Relaxed structures from a DFT study of a C dangling bond (backed by three Si) near the interface of SiO2 on the polar faces of 4H-SiC

They can include metastable forms and reference structures, such as a clean host or a free molecule. Learned potentials proposed many of the starting structures, and made any amorphous part.

A reaction's end (C91FH7O63Si120), relaxed in r2SCAN:
282
Lattice="11.0972 0 0 -0.4268 11.089 0 -0.8096 0.6209 25.9901" pbc="T T T"
C 4.057 4.632 0.492
C 4.931 1.637 0.635
C 3.17 7.624 0.617
C 7.966 1.011 0.738
C 0.974 5.299 0.723
C 6.158 6.857 0.679
C 8.276 9.02 0.693
C 10.849 0.111 0.76
C 1.884 2.379 0.754
C 10.005 3.047 0.781
C 7.057 3.874 0.816
C 9.187 6.059 0.809
C 0.183 8.287 0.796
C 5.305 9.812 0.78
C 2.316 10.56 0.754
Si 3.624 2.897 1.227
Si 2.754 5.853 1.163
Si 5.724 5.138 1.276
Si 7.855 7.313 1.338
Si 4.877 8.08 1.321
Si 1.896 8.816 1.335
Si 7.036 10.305 1.278
Si 1.457 0.658 1.375
Si 6.594 2.134 1.353
Si 0.604 3.576 1.376
Si 8.773 4.32 1.427
Si -0.222 6.584 1.43
Si 9.982 9.497 1.369
Si 4.033 11.04 1.351
Si 9.631 1.357 1.494
C 2.755 5.838 3.12
C 6.601 2.141 3.236
C 3.623 2.893 3.157
C 5.739 5.099 3.181
C 7.878 7.311 3.225
C 4.882 8.064 3.208
C 1.908 8.801 3.225
C 7.037 10.301 3.195
C 4.038 11.032 3.234
C 1.47 0.664 3.257
C 9.606 1.383 3.331
C 0.622 3.604 3.258
C 8.746 4.352 3.284
C -0.216 6.567 3.285
C 10.002 9.516 3.253
Si 5.313 3.378 3.836
Si 2.344 4.121 3.817
Si 4.453 6.334 3.815
Si 1.502 7.069 3.847
Si 6.595 8.562 3.834
Si 6.173 0.417 3.862
Si 3.187 1.173 3.852
Si 0.214 1.891 3.92
Si 8.306 2.624 3.895
Si 10.457 4.842 3.899
Si 7.443 5.591 3.854
Si 9.585 7.799 3.884
Si 3.61 9.301 3.858
Si 0.621 10.022 3.876
Si 8.73 10.745 3.897
C 5.317 3.375 5.739
C 2.346 4.121 5.731
C 7.444 5.592 5.745
C 4.458 6.337 5.722
C 1.497 7.069 5.745
C 6.593 8.559 5.735
C 6.172 0.411 5.754
C 3.187 1.168 5.757
C 0.204 1.894 5.795
C 8.3 2.626 5.773
C 10.449 4.846 5.775
C 9.587 7.803 5.768
C 3.611 9.299 5.755
C 0.624 10.025 5.772
C 8.727 10.75 5.779
Si 1.484 0.664 6.403
Si 9.582 1.39 6.389
Si 6.588 2.133 6.38
Si 3.616 2.888 6.385
Si 0.644 3.624 6.384
Si 8.731 4.357 6.375
Si 5.733 5.106 6.361
Si 2.766 5.84 6.38
Si -0.212 6.576 6.374
Si 7.868 7.323 6.365
Si 4.887 8.062 6.369
Si 1.911 8.794 6.388
Si 10.013 9.527 6.399
Si 7.018 10.272 6.396
Si 4.039 11.021 6.39
C 5.729 5.109 8.245
C 7.865 7.331 8.241
C 1.481 0.668 8.294
C 9.579 1.39 8.262
C 6.583 2.125 8.262
C 3.616 2.884 8.286
C 0.647 3.626 8.263
C 8.733 4.356 8.252
C 2.762 5.84 8.28
C -0.21 6.581 8.251
C 4.888 8.061 8.266
C 1.909 8.795 8.28
C 10.014 9.534 8.284
C 7.016 10.278 8.289
C 4.036 11.019 8.288
Si 6.994 3.857 8.843
Si 9.165 6.113 8.834
Si 7.876 0.916 8.92
Si 4.884 1.65 8.943
Si 1.912 2.4 8.929
Si 10.041 3.105 8.857
Si 4.035 4.607 8.921
Si 1.055 5.346 8.915
Si 6.166 6.83 8.893
Si 3.19 7.565 8.92
Si 0.2 8.3 8.907
Si 8.299 9.044 8.909
Si 5.31 9.782 8.925
Si 2.333 10.521 8.92
Si -0.662 11.265 8.913
C 10.051 3.095 10.718
C 6.985 3.849 10.695
C 9.162 6.119 10.683
C 7.878 0.922 10.832
C 1.908 2.409 10.835
C 4.038 4.609 10.829
C 1.052 5.343 10.826
C 6.167 6.83 10.791
C 3.193 7.568 10.827
C 0.194 8.296 10.798
C 8.296 9.045 10.804
C 5.31 9.784 10.83
C 2.327 10.524 10.809
C -0.667 11.274 10.806
C 4.88 1.65 10.873
Si 8.732 4.355 11.114
Si 1.472 0.675 11.418
Si 5.771 5.093 11.4
Si -0.257 6.562 11.409
Si 7.882 7.299 11.4
Si 1.897 8.799 11.429
Si 10.014 9.543 11.407
Si 7.02 10.279 11.45
Si 9.587 1.426 11.461
Si 6.606 2.164 11.46
Si 3.601 2.901 11.508
Si 0.604 3.622 11.464
Si 2.764 5.844 11.463
Si 4.901 8.06 11.472
Si 4.022 10.998 11.487
C 8.737 4.34 12.839
C 1.476 0.678 13.275
C 5.814 5.081 13.281
C -0.287 6.535 13.312
C 7.899 7.272 13.298
C 1.877 8.797 13.304
C 10.015 9.559 13.278
C 7.019 10.28 13.339
C 9.583 1.453 13.441
C 6.618 2.177 13.395
C 0.564 3.627 13.418
C 2.782 5.86 13.369
C 4.917 8.056 13.416
C 4.018 10.981 13.409
C 3.582 2.921 13.472
Si 7.635 5.439 13.814
Si 8.354 2.88 13.896
Si 10.194 4.794 13.866
Si 4.552 6.3 13.935
Si 1.42 7.074 13.91
Si 9.594 7.817 13.865
Si 0.616 10.046 13.899
Si 8.728 10.779 13.943
Si 6.167 0.428 13.976
Si 3.162 1.148 13.973
Si 0.225 1.875 14.003
Si 5.346 3.414 13.975
Si 6.66 8.528 13.977
Si 3.555 9.217 14.045
Si 2.245 4.197 14.053
C 8.718 4.408 15.164
H 1.26 7.149 15.357
O 9.534 7.952 15.497
O 0.668 10.217 15.546
O 6.048 0.43 15.592
O 2.957 1.029 15.605
O 5.507 3.627 15.608
O 4.784 6.166 15.566
O 6.984 8.569 15.611
O 8.731 10.525 15.576
O 0.429 1.666 15.665
O 1.986 4.485 15.669
O 3.325 8.943 15.664
Si 8.481 9.015 16.147
Si 1.529 0.55 16.233
H 8.697 4.45 16.25
Si 5.177 4.915 16.534
H 10.395 1.765 17.108
Si 2.389 5.134 17.108
O 2.438 6.751 17.109
Si 3.071 8.249 17.125
Si 6.206 0.755 17.153
O 7.435 1.79 17.313
O 3.869 4.566 17.419
O 4.87 1.471 17.744
O 6.263 5.29 17.665
O 8.744 8.971 17.715
O 4.53 8.187 17.805
O 1.218 11.514 17.834
O 6.06 10.417 17.883
O 10 1.537 17.961
O 2.078 9.111 18.072
O 1.484 4.582 18.33
Si 8.588 2.16 18.385
O 8.703 3.783 18.515
O 8.934 6.489 18.695
Si 5.565 9.077 18.656
Si 8.38 7.995 18.948
Si 1.467 10.333 18.946
Si 4.542 2.226 19.147
O 6.769 8.078 19.06
O 2.978 2.606 19.286
Si 5.869 5.049 19.262
O 5.474 3.494 19.419
Si 8.686 5.085 19.482
O 0.05 10.027 19.648
Si 1.864 3.706 19.657
H 4.817 5.945 19.732
O 8.133 1.459 19.774
O 4.842 9.56 20.004
O 7.215 5.242 20.141
O 0.509 3 20.197
O 2.492 10.677 20.174
O 4.961 1.169 20.287
O 9.043 8.588 20.283
O 9.787 4.877 20.637
Si 4.043 10.778 20.681
Si 10.079 9.704 20.818
O 2.414 4.663 20.876
Si 8.648 1.174 21.275
Si -0.537 3.61 21.292
O 9.234 10.995 21.303
O 9.499 2.484 21.723
O 1.031 6.719 21.731
O -0.238 9.05 22.079
O 7.335 0.937 22.213
Si 1.623 5.267 22.164
O 4.489 10.702 22.237
O 0.388 4.234 22.488
Si 0.191 7.658 22.751
Si 5.61 11.536 23.076
O 9.97 6.813 23.208
O 2.477 5.541 23.508
O 5.24 1.6 23.854
O 1.149 7.93 24.035
O 8.891 4.447 24.072
O 4.029 3.707 24.183
O 4.993 6.043 24.245
O 9.801 2.052 24.31
O 6.689 8.238 24.274
O 3.953 8.264 24.269
O 2.373 10.132 24.327
O 8.695 10.391 24.326
O 6.138 10.636 24.297
O -0.012 11.232 24.336
O 2.614 1.585 24.363
Si 9.608 5.871 24.464
Si 3.642 5.189 24.58
Si 4.063 2.223 24.738
Si 5.31 7.529 24.795
Si 2.443 8.58 24.756
Si 7.31 9.673 24.826
Si 1.486 11.327 24.901
Si 9.622 11.639 24.882
Si 8.799 3.12 25.033
O 7.536 2.012 25.331
O -0.076 5.665 25.284
F 6.472 4.419 25.378
O 8.565 6.748 25.356
H 0.991 3.011 25.649
H -0.647 8.86 25.691
H 4.471 10.446 25.678

A reaction's end (C91FH8O63Si120, net moment 1 μB), relaxed in HSE06:
283
Lattice="11.0972 0 0 -0.4268 11.089 0 -0.8096 0.6209 25.9901" pbc="T T T"
C 4.052 4.634 0.516
C 3.165 7.624 0.641
C 7.958 1.049 0.744
C 4.926 1.631 0.661
C 0.969 5.303 0.739
C 6.151 6.87 0.721
C 8.27 9.031 0.716
C 10.846 0.114 0.782
C 1.883 2.381 0.774
C 10.009 3.051 0.799
C 9.185 6.073 0.811
C 0.179 8.291 0.82
C 5.301 9.819 0.795
C 2.312 10.559 0.775
C 7.016 3.895 0.943
Si 3.624 2.898 1.246
Si 2.748 5.853 1.186
Si 5.716 5.143 1.302
Si 4.871 8.09 1.346
Si 7.03 10.327 1.282
Si 1.455 0.662 1.394
Si 6.585 2.16 1.364
Si 0.603 3.579 1.395
Si 8.746 4.325 1.393
Si 7.851 7.322 1.361
Si 1.892 8.819 1.357
Si 9.978 9.501 1.391
Si 4.028 11.042 1.375
Si 9.628 1.367 1.508
Si -0.227 6.587 1.451
C 2.748 5.844 3.137
C 3.617 2.898 3.172
C 5.72 5.116 3.213
C 7.874 7.319 3.242
C 4.873 8.075 3.229
C 1.902 8.805 3.244
C 7.031 10.313 3.201
C 1.465 0.668 3.272
C 9.598 1.389 3.342
C 6.588 2.146 3.256
C 0.617 3.609 3.273
C 8.737 4.36 3.275
C -0.223 6.573 3.302
C 9.996 9.522 3.27
C 4.03 11.035 3.253
Si 2.339 4.126 3.829
Si 4.442 6.345 3.835
Si 6.589 8.572 3.842
Si 6.166 0.424 3.873
Si 3.182 1.179 3.865
Si 0.207 1.896 3.928
Si 8.295 2.634 3.895
Si 5.306 3.387 3.851
Si 10.446 4.845 3.901
Si 7.434 5.595 3.86
Si 1.495 7.073 3.86
Si 9.579 7.804 3.896
Si 3.602 9.308 3.874
Si 0.615 10.026 3.888
Si 8.722 10.751 3.906
C 5.31 3.381 5.75
C 2.342 4.126 5.739
C 4.45 6.345 5.736
C 6.588 8.565 5.74
C 6.167 0.415 5.762
C 3.182 1.173 5.766
C 0.199 1.897 5.801
C 8.294 2.632 5.775
C 10.442 4.849 5.778
C 7.44 5.596 5.751
C 1.492 7.074 5.754
C 9.582 7.807 5.777
C 3.605 9.305 5.767
C 0.619 10.03 5.781
C 8.721 10.755 5.785
Si 1.48 0.669 6.407
Si 9.576 1.395 6.388
Si 6.583 2.137 6.38
Si 3.611 2.893 6.391
Si 0.639 3.629 6.384
Si 8.726 4.361 6.376
Si 5.727 5.112 6.363
Si 2.76 5.844 6.387
Si -0.217 6.579 6.375
Si 7.862 7.327 6.365
Si 4.883 8.068 6.375
Si 1.905 8.798 6.394
Si 10.008 9.532 6.403
Si 7.013 10.277 6.4
Si 4.034 11.026 6.395
C 5.725 5.113 8.245
C -0.212 6.583 8.249
C 7.86 7.334 8.239
C 1.478 0.671 8.295
C 9.576 1.392 8.259
C 6.58 2.127 8.262
C 3.612 2.887 8.288
C 0.645 3.629 8.261
C 8.73 4.358 8.252
C 2.758 5.843 8.283
C 4.885 8.066 8.268
C 1.906 8.798 8.283
C 10.01 9.537 8.285
C 7.013 10.281 8.29
C 4.033 11.022 8.29
Si 6.99 3.859 8.836
Si 9.162 6.116 8.825
Si 7.873 0.919 8.917
Si 4.882 1.653 8.941
Si 1.909 2.402 8.927
Si 10.04 3.106 8.85
Si 4.033 4.609 8.918
Si 1.052 5.347 8.913
Si 6.163 6.833 8.889
Si 3.188 7.567 8.918
Si 0.197 8.302 8.903
Si 8.296 9.047 8.904
Si 5.307 9.786 8.923
Si 2.331 10.524 8.918
Si -0.665 11.268 8.91
C 10.053 3.094 10.71
C 6.982 3.848 10.685
C 9.162 6.122 10.672
C 7.878 0.924 10.826
C 1.907 2.411 10.831
C 4.037 4.61 10.823
C 1.051 5.343 10.82
C 6.165 6.831 10.784
C 3.192 7.569 10.821
C 0.193 8.296 10.791
C 8.295 9.046 10.797
C 5.308 9.786 10.826
C 2.327 10.525 10.805
C -0.669 11.275 10.8
C 4.879 1.651 10.868
Si 8.732 4.355 11.09
Si 1.471 0.676 11.408
Si 6.605 2.165 11.45
Si 5.771 5.093 11.386
Si -0.258 6.561 11.396
Si 7.882 7.3 11.386
Si 1.896 8.8 11.418
Si 10.013 9.543 11.395
Si 7.02 10.281 11.439
Si 9.586 1.426 11.454
Si 3.6 2.902 11.499
Si 0.603 3.622 11.457
Si 2.764 5.844 11.452
Si 4.901 8.062 11.461
Si 4.021 10.999 11.48
C 8.739 4.337 12.813
C 1.475 0.678 13.264
C 5.818 5.081 13.264
C -0.285 6.531 13.295
C 7.901 7.268 13.28
C 1.878 8.796 13.292
C 10.016 9.557 13.263
C 7.02 10.279 13.326
C 9.582 1.452 13.43
C 6.621 2.178 13.381
C 0.564 3.626 13.411
C 2.784 5.859 13.355
C 4.919 8.056 13.401
C 4.019 10.98 13.402
C 3.582 2.922 13.459
Si 10.193 4.792 13.842
Si 7.639 5.436 13.787
Si 9.596 7.813 13.842
Si 8.356 2.881 13.871
Si 4.555 6.299 13.913
Si 1.421 7.071 13.891
Si 0.618 10.045 13.882
Si 8.729 10.774 13.928
Si 6.17 0.429 13.963
Si 3.16 1.147 13.959
Si 0.224 1.872 13.992
Si 5.348 3.415 13.955
Si 2.248 4.196 14.039
Si 6.664 8.525 13.955
Si 3.556 9.215 14.03
C 8.719 4.407 15.129
H 1.261 7.14 15.338
O 4.797 6.168 15.542
O 9.538 7.94 15.473
O 0.671 10.213 15.526
O 6.068 0.438 15.58
O 2.95 1.029 15.588
O 5.51 3.632 15.586
O 6.991 8.558 15.586
O 3.33 8.941 15.649
O 8.734 10.508 15.558
O 0.424 1.655 15.653
O 2.004 4.482 15.658
Si 8.486 8.998 16.12
Si 1.528 0.542 16.215
H 8.702 4.446 16.213
Si 5.188 4.922 16.505
Si 6.214 0.741 17.144
H 10.39 1.752 17.086
Si 2.404 5.141 17.09
O 2.439 6.755 17.082
Si 3.077 8.248 17.107
O 7.442 1.767 17.333
O 3.889 4.591 17.405
O 6.281 5.286 17.637
O 4.876 1.449 17.733
O 8.744 8.935 17.688
O 4.533 8.18 17.792
O 1.222 11.493 17.815
O 10.012 1.54 17.948
O 6.062 10.4 17.864
O 2.086 9.101 18.06
O 1.513 4.596 18.323
Si 8.603 2.147 18.388
O 8.709 3.774 18.5
Si 5.568 9.066 18.642
O 8.923 6.471 18.716
Si 8.381 7.987 18.937
Si 1.479 10.321 18.934
Si 4.545 2.207 19.13
O 6.772 8.07 19.053
Si 5.859 5.029 19.214
O 2.99 2.609 19.267
O 5.48 3.478 19.377
Si 8.698 5.059 19.477
Si 1.89 3.718 19.647
O 0.07 10.012 19.647
H 4.829 5.935 19.709
O 8.175 1.471 19.791
O 4.849 9.551 19.988
O 7.206 5.194 20.134
O 0.531 3.02 20.18
O 2.508 10.665 20.157
O 4.961 1.16 20.274
O 9.055 8.584 20.26
O 9.764 4.835 20.657
Si 4.056 10.767 20.67
Si -1 9.684 20.811
O 2.446 4.661 20.869
Si 8.678 1.158 21.29
Si -0.504 3.591 21.298
O 9.252 10.97 21.3
O 9.566 2.443 21.741
H 6.884 4.416 21.666
O 1.065 6.696 21.759
O -0.228 9.01 22.065
O 7.361 0.902 22.21
Si 1.674 5.248 22.176
O 4.521 10.684 22.217
F 6.584 3.889 22.376
O 0.43 4.219 22.482
Si 0.209 7.633 22.762
Si 5.627 11.527 23.071
O 9.987 6.792 23.22
O 2.557 5.509 23.505
O 5.213 1.546 23.858
O 1.156 7.918 24.047
O 8.862 4.474 24.133
O 4.091 3.689 24.244
O 9.726 2.027 24.343
O 3.938 8.179 24.29
O 6.678 8.24 24.311
O 6.165 10.645 24.302
O 2.62 1.578 24.389
O 5.09 5.983 24.361
O 2.376 10.114 24.356
O 8.711 10.372 24.364
O -0.008 11.256 24.356
Si 9.609 5.886 24.496
Si 3.691 5.168 24.621
Si 4.076 2.198 24.765
Si 5.32 7.509 24.847
Si 2.444 8.561 24.782
Si 7.313 9.671 24.852
Si 1.493 11.32 24.924
Si 9.623 11.632 24.911
Si 8.771 3.133 25.062
O -0.081 5.679 25.316
O 7.416 2.166 25.362
O 8.581 6.786 25.375
H 0.993 3.008 25.67
H -0.65 8.866 25.716
H 4.461 10.45 25.693

A reaction's end (C91FH8O63Si120, net moment 1 μB), relaxed in HSE06:
283
Lattice="11.0972 0 0 -0.4268 11.089 0 -0.8096 0.6209 25.9901" pbc="T T T"
C 4.056 4.631 0.508
C 3.168 7.624 0.634
C 4.935 1.637 0.654
C 0.975 5.299 0.739
C 6.157 6.859 0.701
C 8.274 9.025 0.712
C 10.85 0.113 0.785
C 7.971 1.018 0.753
C 1.887 2.379 0.777
C 10.008 3.049 0.809
C 7.059 3.877 0.826
C 9.191 6.062 0.819
C 0.184 8.289 0.818
C 5.308 9.815 0.797
C 2.317 10.562 0.777
Si 3.628 2.897 1.245
Si 2.753 5.853 1.183
Si 5.724 5.137 1.292
Si 4.877 8.083 1.337
Si 7.038 10.312 1.297
Si 1.458 0.66 1.398
Si 6.598 2.138 1.374
Si 0.608 3.577 1.4
Si 8.774 4.324 1.446
Si 7.856 7.314 1.352
Si 1.897 8.818 1.355
Si 9.982 9.498 1.388
Si 4.036 11.041 1.37
Si 9.633 1.359 1.519
Si -0.22 6.584 1.451
C 2.758 5.839 3.134
C 3.626 2.894 3.171
C 5.74 5.099 3.194
C 7.88 7.313 3.238
C 4.883 8.065 3.222
C 1.91 8.802 3.242
C 7.039 10.303 3.21
C 4.04 11.033 3.249
C 1.472 0.665 3.275
C 6.604 2.143 3.252
C 0.624 3.605 3.277
C 8.748 4.354 3.3
C -0.214 6.568 3.303
C 10.003 9.517 3.269
C 9.609 1.384 3.352
Si 5.314 3.379 3.849
Si 2.348 4.122 3.829
Si 4.455 6.335 3.826
Si 6.596 8.564 3.844
Si 6.175 0.418 3.875
Si 3.189 1.174 3.865
Si 0.216 1.892 3.935
Si 8.307 2.625 3.908
Si 10.459 4.843 3.913
Si 7.444 5.593 3.865
Si 1.505 7.069 3.86
Si 9.586 7.8 3.896
Si 3.612 9.302 3.871
Si 0.623 10.022 3.889
Si 8.731 10.745 3.911
C 5.319 3.376 5.747
C 2.349 4.121 5.739
C 4.46 6.337 5.729
C 6.595 8.56 5.741
C 6.174 0.411 5.762
C 3.189 1.169 5.766
C 0.206 1.894 5.806
C 8.301 2.627 5.783
C 10.451 4.846 5.785
C 7.446 5.592 5.753
C 1.5 7.069 5.753
C 9.589 7.802 5.777
C 3.613 9.3 5.764
C 0.626 10.025 5.781
C 8.729 10.749 5.789
Si 1.487 0.664 6.41
Si 9.584 1.39 6.394
Si 6.589 2.132 6.385
Si 3.618 2.888 6.391
Si 0.648 3.624 6.389
Si 8.733 4.358 6.38
Si 5.734 5.106 6.365
Si 2.769 5.84 6.386
Si -0.21 6.576 6.378
Si 7.869 7.324 6.368
Si 4.889 8.062 6.374
Si 1.913 8.794 6.394
Si 10.015 9.527 6.405
Si 7.02 10.272 6.402
Si 4.041 11.021 6.396
C 5.73 5.109 8.245
C 7.866 7.331 8.241
C 1.484 0.667 8.296
C 9.581 1.388 8.263
C 6.584 2.123 8.264
C 3.618 2.883 8.288
C 0.651 3.626 8.264
C 8.735 4.355 8.255
C 2.764 5.839 8.282
C -0.207 6.581 8.251
C 4.89 8.061 8.267
C 1.912 8.795 8.282
C 10.016 9.533 8.287
C 7.018 10.277 8.291
C 4.038 11.018 8.29
Si 6.995 3.855 8.838
Si 9.167 6.114 8.828
Si 7.878 0.915 8.92
Si 4.886 1.649 8.944
Si 1.915 2.399 8.928
Si 10.045 3.103 8.853
Si 4.038 4.606 8.92
Si 1.058 5.345 8.914
Si 6.168 6.829 8.891
Si 3.193 7.564 8.919
Si 0.203 8.299 8.905
Si 8.3 9.044 8.907
Si 5.312 9.781 8.925
Si 2.336 10.52 8.919
Si -0.66 11.264 8.912
C 10.056 3.091 10.71
C 6.985 3.846 10.686
C 9.165 6.12 10.674
C 7.88 0.921 10.827
C 1.911 2.408 10.831
C 4.041 4.607 10.824
C 1.055 5.341 10.82
C 6.168 6.829 10.785
C 3.196 7.566 10.821
C 0.197 8.293 10.792
C 8.298 9.044 10.798
C 5.311 9.782 10.826
C 2.33 10.522 10.805
C -0.666 11.273 10.8
C 4.882 1.649 10.87
Si 8.735 4.353 11.092
Si 1.474 0.674 11.409
Si 5.774 5.091 11.389
Si -0.255 6.559 11.398
Si 7.885 7.297 11.389
Si 1.9 8.797 11.42
Si 10.016 9.541 11.396
Si 7.022 10.278 11.441
Si 9.589 1.424 11.455
Si 6.608 2.163 11.452
Si 3.603 2.9 11.502
Si 0.606 3.62 11.458
Si 2.767 5.842 11.454
Si 4.903 8.059 11.465
Si 4.024 10.996 11.482
C 8.741 4.336 12.814
C 1.477 0.676 13.264
C 5.819 5.08 13.266
C -0.284 6.529 13.297
C 7.902 7.266 13.282
C 1.879 8.794 13.293
C 10.018 9.556 13.263
C 7.021 10.278 13.327
C 9.584 1.451 13.428
C 6.622 2.176 13.382
C 0.564 3.624 13.407
C 2.785 5.857 13.355
C 4.92 8.054 13.404
C 4.02 10.978 13.402
C 3.583 2.92 13.461
Si 10.195 4.79 13.843
Si 7.64 5.434 13.79
Si 9.597 7.812 13.845
Si 8.357 2.88 13.873
Si 4.555 6.297 13.917
Si 1.423 7.069 13.893
Si 0.619 10.044 13.882
Si 8.73 10.773 13.927
Si 6.17 0.428 13.966
Si 3.161 1.146 13.961
Si 0.225 1.871 13.991
Si 5.349 3.414 13.958
Si 2.246 4.196 14.04
Si 6.665 8.524 13.958
Si 3.556 9.213 14.034
C 8.721 4.404 15.13
H 1.264 7.141 15.34
O 4.788 6.162 15.545
O 9.539 7.943 15.474
O 0.669 10.213 15.526
O 6.058 0.442 15.581
O 2.95 1.027 15.589
O 5.51 3.63 15.587
O 6.992 8.56 15.587
O 8.736 10.511 15.556
O 0.425 1.656 15.65
O 1.986 4.489 15.653
O 3.326 8.938 15.651
Si 8.487 9.002 16.123
Si 1.526 0.543 16.215
H 8.704 4.445 16.215
Si 5.177 4.915 16.512
Si 6.206 0.755 17.144
H 10.387 1.767 17.092
Si 2.392 5.138 17.09
O 2.438 6.753 17.087
Si 3.069 8.249 17.113
O 7.438 1.777 17.321
O 3.87 4.571 17.395
O 6.259 5.285 17.644
O 4.873 1.474 17.734
O 8.746 8.951 17.689
O 4.52 8.197 17.807
O 1.216 11.496 17.815
O 10.003 1.55 17.95
O 6.048 10.415 17.868
O 2.066 9.1 18.057
O 1.496 4.594 18.32
Si 8.592 2.161 18.383
O 8.697 3.783 18.501
Si 5.564 9.08 18.649
O 8.937 6.485 18.697
Si 8.381 7.991 18.932
Si 1.468 10.323 18.933
O 6.771 8.083 19.044
Si 4.538 2.228 19.133
Si 5.86 5.048 19.238
O 2.977 2.615 19.273
O 5.468 3.495 19.403
Si 8.678 5.079 19.473
Si 1.87 3.718 19.646
H 4.81 5.945 19.707
O 0.061 10.026 19.654
O 8.155 1.467 19.778
O 4.86 9.567 20.004
O 7.204 5.245 20.116
O 0.514 3.015 20.179
O 2.504 10.665 20.151
O 4.951 1.173 20.272
O 9.047 8.591 20.259
O 9.765 4.853 20.636
Si 4.048 10.78 20.669
Si 10.083 9.693 20.812
O 2.419 4.667 20.869
Si 8.66 1.166 21.276
Si -0.532 3.602 21.283
O 9.231 10.978 21.3
O 9.531 2.459 21.729
O 1.039 6.711 21.744
O -0.246 9.027 22.073
O 7.341 0.935 22.209
Si 1.63 5.257 22.163
O 4.495 10.715 22.224
H 6.418 3.938 22.457
O 0.395 4.226 22.473
Si 0.199 7.649 22.761
Si 5.615 11.539 23.073
O 9.986 6.804 23.235
O 2.479 5.514 23.513
O 5.236 1.587 23.865
O 1.163 7.933 24.036
O 8.901 4.448 24.111
O 4.041 3.704 24.211
O 9.794 2.05 24.338
O 4.981 6.052 24.266
O 6.687 8.24 24.307
O 3.954 8.276 24.295
O 6.146 10.635 24.289
O 2.618 1.586 24.39
O 2.366 10.136 24.351
O 8.698 10.393 24.359
O -0.012 11.243 24.365
Si 9.617 5.871 24.493
Si 3.639 5.184 24.596
Si 4.069 2.218 24.756
Si 5.305 7.534 24.819
Si 2.443 8.585 24.774
Si 7.308 9.678 24.845
Si 1.486 11.332 24.927
Si 9.622 11.641 24.91
Si 8.803 3.119 25.066
O -0.074 5.671 25.319
O 7.536 2.021 25.369
F 6.471 4.429 25.409
O 8.577 6.747 25.383
H 0.993 3.007 25.673
H -0.645 8.863 25.714
H 4.478 10.449 25.695
